Relaxed structures from a DFT study of these cases:
- Ru in place of one Si atom in the top plane of the Si-terminated C54-TiSi2(111) surface; axes a < b < c
- Ru in place of one Si atom 0.6 Å below the Si-terminated C54-TiSi2(111) surface; axes a < b < c
- Ru in place of one Si atom 3.1 Å below the Si-terminated C54-TiSi2(111) surface; axes a < b < c
- Ru in place of one Si atom 4.4 Å below the Si-terminated C54-TiSi2(111) surface; axes a < b < c

They can include metastable forms, forms that only their symmetry keeps from distorting, and reference structures, such as a clean host or a free molecule. Many lattices were held, and may come from another functional. Learned potentials proposed many of the starting structures, and made any amorphous part.

A slab (1 Ru, 35 Si and 18 Ti atoms), relaxed in rev-vdW-DF2 with the first 15 atoms held:
54
Lattice="7.6399 0 0 -3.5942 8.9087 0 0 0 24.4" pbc="T T F"
Si 1.923 2.756 5.5
Si -1.822 5.725 5.5
Si 2.073 8.695 5.5
Si 4.988 2.775 6.434
Si 1.243 5.744 6.434
Si -2.502 8.714 6.434
Ti 3.425 0.784 6.756
Ti -0.319 3.754 6.756
Ti 3.576 6.724 6.756
Ti 6.49 0.804 7.689
Ti 2.746 3.773 7.689
Ti -0.999 6.743 7.689
Si 1.183 1.783 8.011
Si 5.079 4.752 8.011
Si 1.334 7.722 8.011
Si 4.262 1.834 8.923
Si 0.514 4.801 8.925
Si 4.41 7.769 8.929
Si -1.101 2.858 9.216
Si 2.793 5.825 9.215
Si -0.951 8.801 9.208
Si 1.952 2.854 10.141
Si -1.796 5.817 10.137
Si 2.101 8.795 10.14
Ti 0.388 0.874 10.504
Ti 4.284 3.831 10.511
Ti 0.538 6.807 10.504
Ti 3.44 0.914 11.416
Ti -0.303 3.873 11.425
Ti 3.587 6.837 11.421
Si 5.784 1.837 11.723
Si 2.04 4.805 11.718
Si -1.718 7.781 11.697
Si 1.241 1.922 12.697
Si 5.135 4.878 12.701
Si 1.404 7.875 12.684
Si -0.233 5.905 13.001
Si 3.683 8.881 13.004
Si 3.512 2.912 13.051
Si -1.058 2.97 13.737
Si 2.827 5.919 13.74
Si -0.877 8.86 13.666
Ti -2.477 6.906 14.331
Ti 5.053 0.973 14.377
Ti 1.28 3.947 14.372
Ti 4.431 4.037 15.143
Ti 0.671 7.052 15.111
Ti 0.573 1.038 15.156
Si 3.008 8.093 15.541
Si -0.934 5.208 15.585
Si 2.919 2.16 15.667
Ru -1.002 8.738 15.93
Si -1.004 2.84 16.087
Si 2.822 5.762 16.104

A slab (1 Ru, 35 Si and 18 Ti atoms), relaxed in rev-vdW-DF2 with the first 15 atoms held:
54
Lattice="7.6399 0 0 -3.5942 8.9087 0 0 0 24.4" pbc="T T F"
Si 1.923 2.756 5.5
Si -1.822 5.725 5.5
Si 2.073 8.695 5.5
Si 4.988 2.775 6.434
Si 1.243 5.744 6.434
Si -2.502 8.714 6.434
Ti 3.425 0.784 6.756
Ti -0.319 3.754 6.756
Ti 3.576 6.724 6.756
Ti 6.49 0.804 7.689
Ti 2.746 3.773 7.689
Ti -0.999 6.743 7.689
Si 1.183 1.783 8.011
Si 5.079 4.752 8.011
Si 1.334 7.722 8.011
Si 4.258 1.827 8.924
Si 0.511 4.796 8.928
Si 4.407 7.765 8.932
Si -1.104 2.858 9.209
Si 2.789 5.827 9.218
Si -0.957 8.803 9.213
Si -1.797 5.825 10.135
Si 1.938 2.866 10.16
Si 2.103 8.794 10.152
Ti 0.382 0.867 10.507
Ti 4.275 3.834 10.491
Ti 0.536 6.812 10.493
Ti 3.433 0.909 11.44
Ti -0.298 3.87 11.412
Ti 3.591 6.828 11.433
Si 5.781 1.85 11.714
Si -1.703 7.771 11.711
Si 2.037 4.84 11.753
Si 1.195 1.898 12.716
Si 5.121 4.894 12.659
Si 1.38 7.841 12.689
Si 3.472 2.938 13.009
Si -0.232 5.911 12.971
Si 3.652 8.872 12.999
Si 2.628 0.009 13.735
Si -1.104 3.015 13.755
Si 2.83 5.887 13.949
Ti 4.984 1.011 14.244
Ti -2.416 6.896 14.25
Ti 1.223 3.928 14.301
Ti 4.39 4.076 15.071
Ti 0.656 7.025 15.138
Ti 0.444 0.972 15.205
Si -0.912 5.085 15.483
Si 3.124 7.762 15.465
Si 2.744 2.313 15.623
Ru 3.001 0.029 16.022
Si 6.38 2.673 16.115
Si 5.305 0.132 16.756

A slab (1 Ru, 35 Si and 18 Ti atoms), relaxed in rev-vdW-DF2 with the first 15 atoms held:
54
Lattice="7.6399 0 0 -3.5942 8.9087 0 0 0 24.4" pbc="T T F"
Si 1.923 2.756 5.5
Si -1.822 5.725 5.5
Si 2.073 8.695 5.5
Si 4.988 2.775 6.434
Si 1.243 5.744 6.434
Si -2.502 8.714 6.434
Ti 3.425 0.784 6.756
Ti -0.319 3.754 6.756
Ti 3.576 6.724 6.756
Ti 6.49 0.804 7.689
Ti 2.746 3.773 7.689
Ti -0.999 6.743 7.689
Si 1.183 1.783 8.011
Si 5.079 4.752 8.011
Si 1.334 7.722 8.011
Si 4.26 1.832 8.918
Si 0.516 4.797 8.925
Si 4.412 7.763 8.934
Si -1.106 2.859 9.199
Si 2.802 5.835 9.221
Si -0.942 8.794 9.219
Si 1.959 2.855 10.127
Si -1.806 5.83 10.14
Si 2.097 8.786 10.154
Ti 0.392 0.88 10.49
Ti 4.286 3.831 10.511
Ti 0.541 6.787 10.525
Ti 3.451 0.896 11.433
Ti -0.327 3.881 11.393
Ti 3.579 6.835 11.479
Si 5.777 1.842 11.707
Si 1.994 4.826 11.679
Si -1.688 7.753 11.733
Si 1.303 2.003 12.667
Si 5.159 4.869 12.696
Si 1.235 7.849 12.713
Si 7.449 0.16 12.793
Si 3.545 2.932 12.976
Si -0.193 5.842 13.048
Si 2.933 5.627 13.719
Si 2.631 0.017 13.765
Si -1.013 2.925 13.752
Ti 4.963 1.052 14.345
Ti 1.269 3.874 14.403
Ti -2.402 6.811 14.425
Ru 2.862 7.89 14.47
Ti 0.447 0.935 15.134
Ti 4.368 3.914 15.16
Ti 0.66 6.849 15.24
Si 2.751 2.02 15.549
Si -0.935 4.947 15.531
Si 6.451 2.618 16.117
Si 3.008 5.918 16.06
Si -1.023 8.575 16.113

A slab (1 Ru, 35 Si and 18 Ti atoms), relaxed in rev-vdW-DF2 with the first 15 atoms held:
54
Lattice="7.6399 0 0 -3.5942 8.9087 0 0 0 24.4" pbc="T T F"
Si 1.923 2.756 5.5
Si -1.822 5.725 5.5
Si 2.073 8.695 5.5
Si 4.988 2.775 6.434
Si 1.243 5.744 6.434
Si -2.502 8.714 6.434
Ti 3.425 0.784 6.756
Ti -0.319 3.754 6.756
Ti 3.576 6.724 6.756
Ti 6.49 0.804 7.689
Ti 2.746 3.773 7.689
Ti -0.999 6.743 7.689
Si 1.183 1.783 8.011
Si 5.079 4.752 8.011
Si 1.334 7.722 8.011
Si 4.258 1.833 8.932
Si 0.518 4.794 8.926
Si 4.404 7.757 8.926
Si -1.106 2.865 9.2
Si 2.79 5.819 9.23
Si -0.961 8.798 9.208
Si -1.801 5.821 10.149
Si 2.107 8.774 10.141
Si 1.927 2.889 10.163
Ti 0.39 0.857 10.491
Ti 4.274 3.844 10.516
Ti 0.535 6.796 10.498
Ti 3.437 0.91 11.411
Ti -0.31 3.891 11.412
Ti 3.588 6.823 11.447
Si 5.813 1.859 11.647
Si -1.711 7.784 11.705
Si 2.034 4.844 11.83
Si 1.203 1.891 12.697
Si 5.102 4.905 12.726
Si 1.402 7.758 12.703
Si 3.449 2.955 12.989
Si -0.24 5.885 12.992
Si 3.657 8.845 12.975
Si -1.079 3.01 13.735
Si -0.933 8.881 13.734
Ti 5.006 1.014 14.097
Si 2.82 5.893 14.168
Ti 1.244 3.863 14.357
Ti -2.433 6.943 14.377
Ti 0.434 0.941 15.139
Ti 4.381 3.9 15.137
Ti 0.564 6.963 15.14
Si -0.965 5.01 15.519
Si 2.859 7.993 15.534
Si 2.747 2.058 15.667
Si 6.471 2.665 16.144
Si -1.071 8.63 16.178
Ru 4.866 0.811 16.328

A slab (1 Ru, 35 Si and 18 Ti atoms), relaxed in rev-vdW-DF2 with the first 15 atoms held:
54
Lattice="7.6399 0 0 -3.5942 8.9087 0 0 0 24.4" pbc="T T F"
Si 1.923 2.756 5.5
Si -1.822 5.725 5.5
Si 2.073 8.695 5.5
Si 4.988 2.775 6.434
Si 1.243 5.744 6.434
Si -2.502 8.714 6.434
Ti 3.425 0.784 6.756
Ti -0.319 3.754 6.756
Ti 3.576 6.724 6.756
Ti 6.49 0.804 7.689
Ti 2.746 3.773 7.689
Ti -0.999 6.743 7.689
Si 1.183 1.783 8.011
Si 5.079 4.752 8.011
Si 1.334 7.722 8.011
Si 4.256 1.832 8.931
Si 0.502 4.788 8.931
Si 4.416 7.764 8.922
Si -1.107 2.843 9.244
Si 2.772 5.817 9.181
Si -0.945 8.797 9.227
Si 1.949 2.863 10.148
Si 2.101 8.801 10.143
Si -1.802 5.844 10.152
Ti 0.404 0.865 10.519
Ti 4.283 3.846 10.51
Ti 0.539 6.802 10.513
Ti 3.463 0.939 11.431
Ti -0.304 3.884 11.428
Ti 3.577 6.815 11.35
Si 2.041 4.817 11.758
Si -1.739 7.834 11.763
Si 5.908 1.69 11.87
Si 1.219 1.906 12.748
Si 5.171 4.893 12.708
Si 1.436 7.936 12.658
Si 3.533 2.97 12.998
Si -0.213 5.958 12.976
Ru 3.79 8.727 13.106
Si 2.93 6.032 13.744
Si 2.686 0.042 13.761
Si -0.99 2.991 13.799
Ti 5.054 0.988 14.388
Ti 1.347 4.004 14.363
Ti -2.365 6.912 14.479
Ti 4.416 4.051 15.142
Ti 0.665 6.989 15.138
Ti 0.545 1.102 15.23
Si 2.861 2.151 15.503
Si -0.881 5.06 15.503
Si 2.992 8.09 15.466
Si 2.803 5.763 16.107
Si -0.925 8.725 16.116
Si 6.474 2.728 16.152

A slab (1 Ru, 35 Si and 18 Ti atoms), relaxed in rev-vdW-DF2 with the first 15 atoms held:
54
Lattice="7.6399 0 0 -3.5942 8.9087 0 0 0 24.4" pbc="T T F"
Si 1.923 2.756 5.5
Si -1.822 5.725 5.5
Si 2.073 8.695 5.5
Si 4.988 2.775 6.434
Si 1.243 5.744 6.434
Si -2.502 8.714 6.434
Ti 3.425 0.784 6.756
Ti -0.319 3.754 6.756
Ti 3.576 6.724 6.756
Ti 6.49 0.804 7.689
Ti 2.746 3.773 7.689
Ti -0.999 6.743 7.689
Si 1.183 1.783 8.011
Si 5.079 4.752 8.011
Si 1.334 7.722 8.011
Si 4.241 1.834 8.936
Si 0.514 4.812 8.909
Si 4.383 7.746 8.936
Si -1.11 2.843 9.197
Si -0.965 8.791 9.216
Si 2.761 5.746 9.34
Si -1.79 5.862 10.136
Si 2.095 8.792 10.147
Si 1.93 2.91 10.157
Ti 0.396 0.85 10.5
Ti 4.317 3.847 10.508
Ti 0.572 6.784 10.539
Ti 3.434 0.94 11.41
Ti -0.352 3.9 11.38
Ti 3.614 6.874 11.456
Si 5.792 1.841 11.733
Si -1.662 7.788 11.762
Ru 2.017 4.499 12.118
Si 1.264 2.048 12.657
Si 5.184 4.994 12.735
Si 1.42 7.918 12.731
Si 7.286 0.023 13.007
Si 3.671 2.939 13.035
Si -0.033 5.904 12.987
Si 2.706 0.084 13.738
Si -1.025 2.983 13.756
Si 2.882 6.041 13.777
Ti 5.052 1.032 14.38
Ti -2.419 7.015 14.407
Ti 1.311 4.015 14.574
Ti 0.54 1.136 15.111
Ti 4.426 4.064 15.179
Ti 0.677 7.065 15.187
Si -0.912 5.16 15.448
Si 2.997 8.155 15.517
Si 2.852 2.2 15.569
Si -1.089 2.825 16.125
Si 2.86 5.828 16.134
Si -0.935 8.789 16.096
